Relaxed surfaces of ZrCuZn5 (P4/mmm)

Miller indices refer to the conventional cell with roughly a = 4.2 Å, c = 6.5 Å. A slab's termination, or an adsorbate's site, needn't be the most stable one. Unless it was free, the lattice is the bulk crystal's, which may come from another functional.

A (001) slab with H added as an adsorbate (Cu4HZn20Zr4), relaxed in RPBE with the first 19 atoms held:
29
Lattice="5.9949 0 0 0 5.9949 0 0 0 28.1686" pbc="T T F"
Cu 0 0 6.729
Zn 1.631 1.631 7.656
Zn 4.364 1.631 7.656
Zn 1.631 4.364 7.656
Zn 4.364 4.364 7.656
Zr 0 0 9.369
Zn 2.997 0 9.599
Zn 0 2.997 9.599
Zr 2.997 2.997 9.634
Zn 1.455 1.455 11.477
Zn 4.54 1.455 11.477
Zn 1.455 4.54 11.477
Zn 4.54 4.54 11.477
Cu 2.997 2.997 12.736
Cu 0 0 12.933
Zn 1.542 1.542 14.192
Zn 4.453 1.542 14.192
Zn 1.542 4.453 14.192
Zn 4.453 4.453 14.192
Zn 5.961 3.009 16.091
Zn 3.009 5.961 16.091
Zr 5.989 5.989 16.063
Zr 2.99 2.99 16.219
Zn 4.603 1.395 17.982
Zn 1.453 1.453 18.013
Zn 1.395 4.603 17.982
Zn 4.744 4.744 18.233
Cu 3.122 3.122 19.018
H 4.178 4.178 19.793

A (001) slab with H added as an adsorbate (Cu4HZn20Zr4), relaxed in RPBE with the first 19 atoms held:
29
Lattice="5.9949 0 0 0 5.9949 0 0 0 28.1686" pbc="T T F"
Cu 0 0 6.729
Zn 1.631 1.631 7.656
Zn 4.364 1.631 7.656
Zn 1.631 4.364 7.656
Zn 4.364 4.364 7.656
Zr 0 0 9.369
Zn 2.997 0 9.599
Zn 0 2.997 9.599
Zr 2.997 2.997 9.634
Zn 1.455 1.455 11.477
Zn 4.54 1.455 11.477
Zn 1.455 4.54 11.477
Zn 4.54 4.54 11.477
Cu 2.997 2.997 12.736
Cu 0 0 12.933
Zn 1.542 1.542 14.192
Zn 4.453 1.542 14.192
Zn 1.542 4.453 14.192
Zn 4.453 4.453 14.192
Zr 0 0.051 15.991
Zn 0 2.993 16.065
Zn 2.997 5.989 16.092
Zr 2.997 2.934 16.31
Zn 1.362 4.665 17.959
Zn 4.633 4.665 17.959
Zn 1.257 1.499 18.221
Zn 4.738 1.499 18.221
Cu 2.997 3.091 18.978
H 0 1.777 19.457

A (001) slab with H added as an adsorbate (Cu4HZn20Zr4), relaxed in RPBE with the first 19 atoms held:
29
Lattice="5.9949 0 0 0 5.9949 0 0 0 28.1686" pbc="T T F"
Cu 0 0 6.729
Zn 1.631 1.631 7.656
Zn 4.364 1.631 7.656
Zn 1.631 4.364 7.656
Zn 4.364 4.364 7.656
Zr 0 0 9.369
Zn 2.997 0 9.599
Zn 0 2.997 9.599
Zr 2.997 2.997 9.634
Zn 1.455 1.455 11.477
Zn 4.54 1.455 11.477
Zn 1.455 4.54 11.477
Zn 4.54 4.54 11.477
Cu 2.997 2.997 12.736
Cu 0 0 12.933
Zn 1.542 1.542 14.192
Zn 4.453 1.542 14.192
Zn 1.542 4.453 14.192
Zn 4.453 4.453 14.192
Zn 2.997 0 16.045
Zn 0 2.997 16.045
Zr 0 0 16.067
Zr 2.997 2.997 16.221
Zn 1.427 1.427 18.022
Zn 4.567 1.427 18.022
Zn 1.427 4.567 18.022
Zn 4.567 4.567 18.022
Cu 2.997 2.997 19.23
H 2.997 2.997 20.77

A (001) slab with OH added as an adsorbate (Cu4HOZn20Zr4), relaxed in RPBE with the first 19 atoms held:
30
Lattice="5.9949 0 0 0 5.9949 0 0 0 28.1686" pbc="T T F"
Cu 0 0 6.729
Zn 1.631 1.631 7.656
Zn 4.364 1.631 7.656
Zn 1.631 4.364 7.656
Zn 4.364 4.364 7.656
Zr 0 0 9.369
Zn 2.997 0 9.599
Zn 0 2.997 9.599
Zr 2.997 2.997 9.634
Zn 1.455 1.455 11.477
Zn 4.54 1.455 11.477
Zn 1.455 4.54 11.477
Zn 4.54 4.54 11.477
Cu 2.997 2.997 12.736
Cu 0 0 12.933
Zn 1.542 1.542 14.192
Zn 4.453 1.542 14.192
Zn 1.542 4.453 14.192
Zn 4.453 4.453 14.192
Zn 5.976 3.001 16.074
Zn 3.001 5.98 16.061
Zr 5.981 5.978 16.061
Zr 3.005 3.006 16.241
Zn 1.422 1.42 17.987
Zn 4.606 1.412 17.95
Zn 1.416 4.613 17.956
Zn 4.734 4.727 18.229
Cu 2.999 3.009 19.064
O 4.265 4.108 20.128
H 3.874 4.816 20.666

A (001) slab with OH added as an adsorbate (Cu4HOZn20Zr4), relaxed in RPBE with the first 19 atoms held:
30
Lattice="5.9949 0 0 0 5.9949 0 0 0 28.1686" pbc="T T F"
Cu 0 0 6.729
Zn 1.631 1.631 7.656
Zn 4.364 1.631 7.656
Zn 1.631 4.364 7.656
Zn 4.364 4.364 7.656
Zr 0 0 9.369
Zn 2.997 0 9.599
Zn 0 2.997 9.599
Zr 2.997 2.997 9.634
Zn 1.455 1.455 11.477
Zn 4.54 1.455 11.477
Zn 1.455 4.54 11.477
Zn 4.54 4.54 11.477
Cu 2.997 2.997 12.736
Cu 0 0 12.933
Zn 1.542 1.542 14.192
Zn 4.453 1.542 14.192
Zn 1.542 4.453 14.192
Zn 4.453 4.453 14.192
Zr 5.937 0 15.989
Zn 3.008 0 16.084
Zn 0.019 2.997 16.084
Zr 3.067 2.997 16.316
Zn 1.341 1.342 17.933
Zn 1.341 4.653 17.933
Zn 4.585 1.354 18.223
Zn 4.585 4.641 18.223
Cu 2.853 2.997 18.955
O 4.659 0 19.785
H 3.854 0 20.329

A (001) slab with OH added as an adsorbate (Cu4HOZn20Zr4), relaxed in RPBE with the first 19 atoms held:
30
Lattice="5.9949 0 0 0 5.9949 0 0 0 28.1686" pbc="T T F"
Cu 0 0 6.729
Zn 1.631 1.631 7.656
Zn 4.364 1.631 7.656
Zn 1.631 4.364 7.656
Zn 4.364 4.364 7.656
Zr 0 0 9.369
Zn 2.997 0 9.599
Zn 0 2.997 9.599
Zr 2.997 2.997 9.634
Zn 1.455 1.455 11.477
Zn 4.54 1.455 11.477
Zn 1.455 4.54 11.477
Zn 4.54 4.54 11.477
Cu 2.997 2.997 12.736
Cu 0 0 12.933
Zn 1.542 1.542 14.192
Zn 4.453 1.542 14.192
Zn 1.542 4.453 14.192
Zn 4.453 4.453 14.192
Zn 0 2.998 16.043
Zn 2.997 5.994 16.048
Zr 0 5.992 16.074
Zr 2.997 2.998 16.234
Zn 1.414 1.423 17.999
Zn 4.581 1.423 17.999
Zn 1.415 4.575 18.009
Zn 4.58 4.575 18.009
Cu 2.997 3.018 19.208
O 2.997 2.756 21.008
H 2.997 3.537 21.584
